Relaxed crystal structures

Cu2O (Fm-3m), relaxed in r2SCAN:
{"group": "Fm-3m", "cell": {"a": 5.092}, "sites": [["O", "4a", 0, 0, 0], ["Cu", "8c", 0.25, 0.25, 0.25]]}
